Relaxed structures from a DFT study of these cases:
- pentakis(dimethylamido)tantalum adsorbed on a full inhibitor layer of (dimethylamino)trimethylsilane (bound by SiMe3(NMe2) + H* → SiC3H9* + C2H7N; 0.7 per nm²) on methylated amorphous SiO2 (a model of SiOCH), with 2.8 Si-CH3 and 1.4 OH per nm²
- the reaction O-H* + Ta(NMe2)5 → O-Ta(NMe2)4* + HNMe2 (Ta(NMe2)5 = pentakis(dimethylamido)tantalum) at a full inhibitor layer of (dimethylamino)trimethylsilane (bound by SiMe3(NMe2) + H* → SiC3H9* + C2H7N; 0.7 per nm²) on methylated amorphous SiO2 (a model of SiOCH), with 2.8 Si-CH3 and 1.4 OH per nm²
- the reaction O-[C3H9Si]* + Ta(NMe2)5 → O-Ta(NMe2)4* + [C3H9Si]NMe2 (Ta(NMe2)5 = pentakis(dimethylamido)tantalum) at a full inhibitor layer of (dimethylamino)trimethylsilane (bound by SiMe3(NMe2) + H* → SiC3H9* + C2H7N; 0.7 per nm²) on methylated amorphous SiO2 (a model of SiOCH), with 2.8 Si-CH3 and 1.4 OH per nm²

They can include metastable forms and reference structures, such as a clean host or a free molecule. Learned potentials proposed many of the starting structures, and made any amorphous part.

A slab (C7H28O56Si30), relaxed in r2SCAN+rVV10 with the first 34 atoms held:
121
Lattice="12.0481 0 0 -0.1842 12.0409 0 0 0 27.5" pbc="T T F"
H 6.495 8.504 6
H 1.397 2.37 6.221
H 5.891 4.253 6.189
H 11.44 11.547 6.235
O 0.269 11.591 6.618
O 0.771 2.226 6.933
O 8.161 3.645 7.092
H 10.633 4.226 7.212
Si 6.606 3.958 7.436
Si 6.571 8.685 7.449
Si 0.771 0.764 7.654
O 7.192 10.182 7.743
H 2.94 4.14 7.884
Si 9.444 3.98 8.027
O 5.941 2.668 8.148
O 7.549 7.546 8.092
O 5.076 8.57 8.086
O 2.237 0.405 8.21
O 6.488 5.182 8.481
O 9.145 0.083 8.704
O 11.695 0.874 8.784
O 9.067 5.368 8.81
O 3.884 10.753 8.875
O 9.703 2.679 8.951
Si 7.654 6.183 8.968
Si 7.948 10.878 9
Si 3.326 0.06 9.347
Si 10.2 1.178 9.301
Si 4.285 9.267 9.312
O 8.806 9.659 9.647
O 2.968 8.441 9.835
O 6.863 11.426 10.101
O 5.329 9.28 10.562
O 2.308 11.819 10.685
Si 3.016 4.299 9.331
O 3.014 5.894 9.468
O 4.473 1.164 9.663
Si 5.368 2.515 9.67
O 4.384 3.745 9.99
O 1.803 3.605 10.156
O 7.303 6.467 10.514
Si 2.85 7.023 10.58
O 6.538 2.63 10.81
O 10.325 1.086 10.904
Si 9.202 9.482 11.212
O 1.409 6.789 11.292
O 11.728 3.256 11.545
O 10.681 10.031 11.473
O 4.136 7.032 11.583
Si 1.299 3.316 11.67
O 9.02 7.968 11.72
Si 7.092 11.467 11.715
Si 10.471 2.325 11.936
O 9.045 3.151 11.881
Si 7.674 7.093 11.949
Si 4.97 8.4 11.917
Si 7.579 2.412 12.039
Si 2.006 0.297 12.13
O 7.932 0.847 12.059
O 8.175 10.35 12.097
O 1.972 1.931 12.215
O 0.315 11.839 12.334
O 6.41 7.966 12.517
O 1.679 4.573 12.654
O 5.864 11.268 12.746
Si 1.154 6.122 12.756
Si 11.434 10.609 12.779
O 3.978 9.248 12.866
O 7.998 5.959 13.027
O 0.285 9.36 13.269
O 2.738 11.617 13.258
O 10.775 1.809 13.424
O 11.692 6.134 13.357
O 7.072 2.757 13.541
H 9.216 3.89 13.738
O 1.927 7.17 13.747
O 10.404 11.234 13.879
Si 3.357 10.28 13.953
Si 1.133 8.484 14.338
Si 5.964 11.248 14.413
Si 10.326 0.69 14.508
O 9.183 4.288 14.618
Si 8.498 5.773 14.567
H 7.073 9.117 14.675
O 8.772 0.998 14.814
H 8.275 10.397 14.753
O 6.222 0.728 14.938
Si 7.383 1.857 14.907
Si 11.287 6.504 14.93
O 9.695 6.824 14.947
O 2.265 9.5 14.876
O 4.527 10.717 14.95
C 7.267 10.123 15.05
H 2.292 1.121 15.304
H 1.451 2.67 15.39
H 6.247 5.4 15.445
O 0.049 7.876 15.373
H 6.76 7.076 15.644
C 7.09 6.037 15.715
O 11.166 0.84 15.848
H 11.384 4.208 15.791
C 1.796 1.819 15.983
H 0.854 5.086 16.084
C 11.812 5.168 16.078
H 7.212 10.099 16.142
C 7.26 2.758 16.499
H 6.318 3.299 16.581
H 2.555 2.184 16.68
H 8.086 3.442 16.67
H 1.073 10.734 16.697
H 7.357 5.844 16.755
Si 0.388 1.006 16.891
H 11.497 5.402 17.097
H 7.269 1.997 17.284
C 0.681 11.358 17.501
H 11.873 10.843 17.943
H 11.521 3.04 17.977
C 11.833 2.049 18.31
H 1.459 11.429 18.266
H 10.98 1.574 18.799
H 0.569 2.179 19.06

A slab (C7H28O56Si30), relaxed in r2SCAN+rVV10 with the first 34 atoms held:
121
Lattice="12.0481 0 0 -0.1842 12.0409 0 0 0 27.5" pbc="T T F"
H 6.495 8.504 6
H 1.397 2.37 6.221
H 5.891 4.253 6.189
H 11.44 11.547 6.235
O 0.269 11.591 6.618
O 0.771 2.226 6.933
O 8.161 3.645 7.092
H 10.633 4.226 7.212
Si 6.606 3.958 7.436
Si 6.571 8.685 7.449
Si 0.771 0.764 7.654
O 7.192 10.182 7.743
H 2.94 4.14 7.884
Si 9.444 3.98 8.027
O 5.941 2.668 8.148
O 7.549 7.546 8.092
O 5.076 8.57 8.086
O 2.237 0.405 8.21
O 6.488 5.182 8.481
O 9.145 0.083 8.704
O 11.695 0.874 8.784
O 9.067 5.368 8.81
O 3.884 10.753 8.875
O 9.703 2.679 8.951
Si 7.654 6.183 8.968
Si 7.948 10.878 9
Si 3.326 0.06 9.347
Si 10.2 1.178 9.301
Si 4.285 9.267 9.312
O 8.806 9.659 9.647
O 2.968 8.441 9.835
O 6.863 11.426 10.101
O 5.329 9.28 10.562
O 2.308 11.819 10.685
Si 3.017 4.3 9.332
O 3.015 5.895 9.47
O 4.473 1.164 9.663
Si 5.369 2.514 9.671
O 4.385 3.745 9.99
O 1.803 3.607 10.157
O 7.302 6.467 10.514
Si 2.85 7.024 10.582
O 6.538 2.63 10.813
O 10.325 1.084 10.904
Si 9.203 9.48 11.211
O 1.41 6.791 11.296
O 11.729 3.253 11.546
O 10.684 10.025 11.467
O 4.135 7.034 11.586
Si 1.299 3.318 11.67
O 9.019 7.966 11.719
Si 7.094 11.466 11.715
Si 10.471 2.323 11.936
O 9.047 3.151 11.878
Si 7.673 7.093 11.95
Si 4.97 8.403 11.918
Si 7.582 2.412 12.04
Si 2.004 0.299 12.129
O 7.934 0.846 12.059
O 8.178 10.35 12.096
O 1.973 1.932 12.213
O 0.312 11.843 12.327
O 6.41 7.968 12.518
O 1.675 4.574 12.656
O 5.866 11.269 12.747
Si 1.153 6.124 12.759
Si 11.438 10.606 12.77
O 3.979 9.252 12.868
O 7.992 5.957 13.027
O 0.299 9.363 13.257
O 2.733 11.62 13.259
O 10.772 1.805 13.424
O 11.689 6.139 13.357
O 7.083 2.756 13.545
H 9.224 3.893 13.741
O 1.926 7.169 13.752
O 10.402 11.225 13.868
Si 3.356 10.284 13.954
Si 1.134 8.488 14.336
Si 5.963 11.25 14.414
Si 10.33 0.678 14.505
O 9.187 4.292 14.62
Si 8.495 5.774 14.567
H 7.04 9.11 14.719
H 8.268 10.368 14.717
O 8.777 0.986 14.819
O 6.225 0.731 14.936
Si 7.392 1.853 14.909
Si 11.281 6.517 14.928
O 9.688 6.832 14.94
O 2.267 9.501 14.877
O 4.524 10.726 14.951
C 7.264 10.124 15.053
H 2.287 1.283 15.23
H 1.344 2.775 15.242
H 6.235 5.419 15.437
O 0.038 7.892 15.365
C 7.09 6.033 15.721
H 6.78 7.079 15.679
O 11.185 0.812 15.838
H 11.399 4.225 15.789
C 1.748 1.981 15.875
H 0.848 5.124 16.112
C 11.806 5.189 16.085
H 7.242 10.138 16.145
H 2.484 2.434 16.544
C 7.279 2.755 16.502
H 6.36 3.337 16.571
H 8.13 3.404 16.685
H 1.283 10.909 16.695
Si 0.415 1.108 16.842
H 7.356 5.808 16.755
H 11.466 5.418 17.098
H 7.246 1.994 17.285
C 0.851 11.521 17.488
H 11.324 3.051 17.89
H 0.046 10.949 17.956
C 11.809 2.142 18.246
H 1.629 11.679 18.239
H 11.075 1.576 18.824
H 0.564 2.435 18.927

A slab (C17H58N5O56Si30Ta), relaxed in r2SCAN+rVV10 with the first 34 atoms held:
167
Lattice="12.0481 0 0 -0.1842 12.0409 0 0 0 30" pbc="T T F"
H 6.495 8.504 6
H 1.397 2.37 6.221
H 5.891 4.253 6.189
H 11.44 11.547 6.236
O 0.269 11.591 6.618
O 0.771 2.226 6.933
O 8.161 3.645 7.092
H 10.633 4.226 7.212
Si 6.606 3.958 7.436
Si 6.571 8.685 7.449
Si 0.771 0.764 7.654
O 7.192 10.182 7.744
H 2.94 4.14 7.884
Si 9.444 3.98 8.027
O 5.941 2.668 8.148
O 7.549 7.546 8.092
O 5.076 8.57 8.086
O 2.237 0.405 8.21
O 6.488 5.182 8.481
O 9.145 0.083 8.704
O 11.695 0.874 8.784
O 9.067 5.368 8.81
O 3.884 10.753 8.875
O 9.703 2.679 8.951
Si 7.654 6.183 8.968
Si 7.948 10.878 9.001
Si 3.326 0.06 9.346
Si 10.2 1.178 9.301
Si 4.285 9.267 9.312
O 8.806 9.659 9.647
O 2.968 8.441 9.835
O 6.863 11.426 10.101
O 5.329 9.28 10.562
O 2.308 11.819 10.685
Si 3.002 4.293 9.335
O 3.03 5.89 9.455
O 4.482 1.157 9.666
Si 5.368 2.516 9.666
O 4.364 3.727 9.997
O 1.776 3.623 10.169
O 7.307 6.479 10.512
Si 2.866 7.018 10.569
O 6.566 2.669 10.771
O 10.319 1.068 10.913
Si 9.208 9.495 11.212
O 1.421 6.782 11.268
O 10.687 10.045 11.469
O 11.746 3.174 11.644
O 4.15 7.025 11.574
Si 1.311 3.301 11.694
O 9.023 7.984 11.728
Si 7.083 11.473 11.708
O 9.082 3.119 11.932
Si 7.678 7.104 11.947
Si 4.978 8.397 11.914
O 7.892 0.864 12.042
Si 10.483 2.243 12.023
Si 7.584 2.435 12.014
Si 2.01 0.299 12.132
O 8.184 10.374 12.09
O 2.034 1.932 12.212
O 0.303 11.88 12.334
O 6.418 7.977 12.523
O 1.674 4.575 12.664
Si 1.147 6.122 12.726
O 5.842 11.256 12.72
Si 11.442 10.628 12.773
O 3.979 9.24 12.856
O 7.998 5.956 13.013
O 0.345 9.395 13.215
O 11.668 6.183 13.279
O 2.727 11.601 13.257
O 10.745 1.721 13.529
O 7.025 2.814 13.488
H 9.234 3.888 13.741
O 1.918 7.154 13.733
Si 3.357 10.268 13.942
O 10.405 11.183 13.902
Si 1.144 8.492 14.295
H 8.155 10.215 14.432
Si 5.922 11.296 14.382
Si 8.507 5.78 14.548
Si 10.215 0.598 14.606
O 9.2 4.302 14.615
O 8.63 0.945 14.708
O 6.082 0.802 14.841
Si 7.297 1.878 14.831
Si 11.284 6.543 14.858
O 9.693 6.852 14.91
O 2.294 9.46 14.864
O 4.518 10.713 14.946
H 1.284 2.853 15.048
H 2.411 1.495 15.089
H 4.396 3.958 15.118
C 7.275 10.266 15.067
H 6.898 9.253 15.215
O 0.02 7.928 15.311
H 6.245 5.495 15.411
H 3.153 5.139 15.482
C 1.812 2.166 15.712
H 11.524 4.245 15.659
C 7.123 6.063 15.715
H 6.855 7.122 15.7
C 3.832 4.413 15.938
H 0.938 5.203 15.922
C 11.896 5.221 15.959
H 7.581 10.676 16.03
H 0.394 11.195 15.968
O 10.813 0.592 16.086
H 1.066 1.559 16.227
C 7.213 2.777 16.417
H 6.314 3.387 16.486
H 9.018 8.994 16.526
H 8.086 3.396 16.59
H 4.529 4.967 16.569
H 10.634 9.683 16.561
H 7.378 5.795 16.741
H 1.978 11.451 16.713
H 4.699 1.317 16.822
Si 2.938 3.076 16.887
C 0.978 11.026 16.871
H 11.621 5.401 16.999
H 1.108 9.946 17.013
H 7.157 2.014 17.195
C 9.775 9.43 17.183
H 9.925 3.664 17.272
H 11.473 2.829 17.38
C 4.144 1.836 17.606
H 2.549 5.823 17.776
C 10.583 3.103 17.946
H 10.09 8.654 17.896
N 9.262 10.603 17.879
H 7.231 10.035 17.962
N 0.334 11.605 18.039
Ta 10.633 0.12 18.072
H 3.603 1.079 18.178
N 2.06 3.823 18.194
H 4.86 2.308 18.285
N 9.917 1.936 18.484
C 2.277 5.187 18.619
C 8.051 10.329 18.626
H 10.899 3.786 18.748
H 1.334 1.989 18.913
H 8.107 2.915 18.917
H 2.213 11.677 18.985
H 1.358 5.599 19.059
H 7.737 11.21 19.187
C 1.186 11.352 19.19
C 1.642 2.97 19.287
H 8.204 9.508 19.339
C 8.868 2.302 19.412
H 3.069 5.28 19.382
H 1.237 10.276 19.416
H 8.384 1.415 19.821
H 0.782 3.408 19.809
H 2.434 2.813 20.039
H 10.354 9.776 19.971
H 0.836 11.875 20.075
N 10.451 11.881 20.091
H 9.259 2.893 20.252
H 11.072 1.812 20.681
C 10.449 10.567 20.713
C 10.922 0.826 21.115
H 11.381 10.393 21.268
H 9.626 10.471 21.437
H 11.834 0.562 21.671
H 10.113 0.885 21.858

A slab (C12H43N4O56Si29Ta), relaxed in r2SCAN+rVV10 with the first 34 atoms held:
145
Lattice="12.0481 0 0 -0.1842 12.0409 0 0 0 30" pbc="T T F"
H 6.495 8.504 6
H 1.397 2.37 6.221
H 5.891 4.253 6.189
H 11.44 11.547 6.235
O 0.269 11.591 6.618
O 0.771 2.226 6.933
O 8.161 3.645 7.092
H 10.633 4.226 7.212
Si 6.606 3.958 7.436
Si 6.571 8.685 7.449
Si 0.771 0.764 7.654
O 7.192 10.182 7.744
H 2.94 4.14 7.884
Si 9.444 3.98 8.027
O 5.941 2.668 8.148
O 7.549 7.546 8.092
O 5.076 8.57 8.086
O 2.237 0.405 8.21
O 6.488 5.182 8.481
O 9.145 0.083 8.704
O 11.695 0.874 8.784
O 9.067 5.368 8.81
O 3.884 10.753 8.875
O 9.703 2.679 8.951
Si 7.654 6.183 8.968
Si 7.948 10.878 9.001
Si 3.326 0.06 9.346
Si 10.2 1.178 9.301
Si 4.285 9.267 9.312
O 8.806 9.659 9.647
O 2.968 8.441 9.835
O 6.863 11.426 10.101
O 5.329 9.28 10.562
O 2.308 11.819 10.685
Si 3.015 4.301 9.329
O 3.018 5.895 9.473
O 4.476 1.161 9.663
Si 5.369 2.513 9.672
O 4.379 3.74 9.992
O 1.79 3.613 10.14
O 7.302 6.466 10.515
Si 2.847 7.026 10.582
O 6.534 2.628 10.82
O 10.324 1.085 10.904
Si 9.198 9.483 11.214
O 1.403 6.799 11.292
O 10.675 10.033 11.476
O 11.727 3.253 11.553
O 4.127 7.038 11.592
Si 1.298 3.321 11.657
O 9.017 7.968 11.723
Si 7.09 11.47 11.715
Si 10.469 2.321 11.94
O 9.046 3.153 11.878
Si 7.671 7.092 11.95
Si 4.967 8.405 11.92
Si 7.584 2.411 12.044
Si 2 0.302 12.124
O 7.938 0.845 12.063
O 8.164 10.345 12.098
O 1.983 1.937 12.185
O 0.306 11.854 12.325
O 6.406 7.964 12.518
O 1.69 4.58 12.636
O 5.855 11.287 12.744
Si 1.155 6.123 12.753
Si 11.433 10.618 12.776
O 3.984 9.255 12.879
O 7.991 5.957 13.03
O 0.299 9.372 13.255
O 2.723 11.618 13.255
O 10.759 1.807 13.428
O 11.695 6.119 13.359
O 7.09 2.749 13.554
O 1.924 7.176 13.743
H 9.238 3.889 13.76
O 10.407 11.231 13.881
Si 3.346 10.289 13.956
Si 1.131 8.494 14.331
Si 5.952 11.258 14.409
Si 10.356 0.688 14.538
O 9.18 4.293 14.636
Si 8.494 5.776 14.568
H 0.952 1.787 14.662
H 7.024 9.108 14.652
H 8.247 10.37 14.719
O 8.793 0.989 14.852
H 2.714 1.75 14.905
Si 7.407 1.852 14.92
Si 11.283 6.501 14.926
O 9.692 6.832 14.937
O 2.259 9.507 14.887
O 6.237 0.73 14.954
C 7.239 10.109 15.03
O 4.51 10.747 14.954
H 1.831 3.267 15.061
C 1.768 2.187 15.256
H 6.225 5.466 15.432
O 0.034 7.886 15.353
C 7.097 6.05 15.729
H 6.817 7.106 15.709
O 11.248 0.839 15.843
H 11.434 4.208 15.851
C 11.801 5.199 16.116
H 7.199 10.083 16.121
H 0.844 5.165 16.177
H 9.921 9.872 16.399
C 7.282 2.759 16.512
H 6.389 3.383 16.558
N 1.562 1.921 16.666
H 8.158 3.37 16.715
H 7.357 5.795 16.757
H 9.36 11.471 16.935
H 3.632 2.195 17.048
H 11.429 5.452 17.112
H 2.873 11.758 17.06
C 9.89 10.57 17.246
H 7.193 1.999 17.292
H 2.628 3.634 17.259
C 2.65 2.543 17.403
Ta 0.21 0.664 17.547
H 11.701 8.824 17.575
N 11.221 10.871 17.75
H 9.29 10.091 18.035
C 2.802 11.554 18.129
C 11.789 9.647 18.293
H 2.903 10.468 18.268
H 2.576 2.337 18.471
H 0.318 3.476 18.545
H 0.791 9.776 18.535
H 3.663 12.024 18.627
N 1.736 0.007 18.67
N 11.253 1.719 18.863
H 10.653 3.74 18.9
C 11.526 3.119 19.139
H 11.254 9.344 19.206
H 9.21 1.795 19.384
H 9.953 0.182 19.461
C 10.123 1.241 19.641
C 1.492 11.858 20.105
H 11.757 3.263 20.203
H 1.602 10.8 20.384
H 0.728 0.176 20.505
H 2.492 0.365 20.601
H 10.305 1.39 20.714
